Relaxed surfaces of Pd3Si2 (P21/m)

Miller indices refer to the conventional cell with roughly a = 5.3 Å, b = 3.9 Å, c = 6.9 Å, beta = 95.5°. A slab's termination, or an adsorbate's site, needn't be the most stable one. Unless it was free, the lattice is the bulk crystal's, which may come from another functional.

A (110) slab (24 Pd and 16 Si atoms), relaxed in r2SCAN:
40
Lattice="6.8114 0 0 -0.3563 6.9222 0 0 0 26.7135" pbc="T T F"
Si 0.419 6.773 7.856
Pd 1.202 2.209 8.267
Pd 5.546 0.734 8.351
Pd 4.777 4.922 8.358
Si 2.566 4.252 8.483
Pd 2.592 6.658 8.756
Si 5.938 2.997 8.931
Pd 0.496 4.876 9.415
Pd 3.696 2.515 9.575
Si 1.804 1.133 10.303
Si 5.216 6.195 10.3
Pd 6.229 1.639 11.03
Pd 2.651 4.506 11.266
Pd 3.789 0.39 11.488
Si 0.198 3.907 11.703
Pd 0.615 6.407 11.837
Si 4.306 2.93 11.986
Pd 1.694 2.205 12.651
Pd 5.039 5.222 12.692
Si 2.729 5.875 13.265
Si 6.615 0.845 13.448
Pd 4.305 1.498 14.021
Pd 0.839 4.516 14.062
Si 5.039 3.791 14.728
Pd 1.917 0.313 14.876
Si 2.335 2.813 15.01
Pd 5.556 6.33 15.226
Pd 6.693 2.214 15.448
Pd 3.116 5.082 15.683
Si 4.128 0.525 16.414
Si 0.729 5.587 16.411
Pd 5.648 4.206 17.139
Pd 2.037 1.844 17.299
Si 3.406 3.724 17.782
Pd 6.752 0.062 17.957
Si -0.033 2.468 18.231
Pd 4.567 1.798 18.355
Pd 1.331 4.511 18.446
Pd 3.798 5.986 18.363
Si 1.758 6.869 18.857
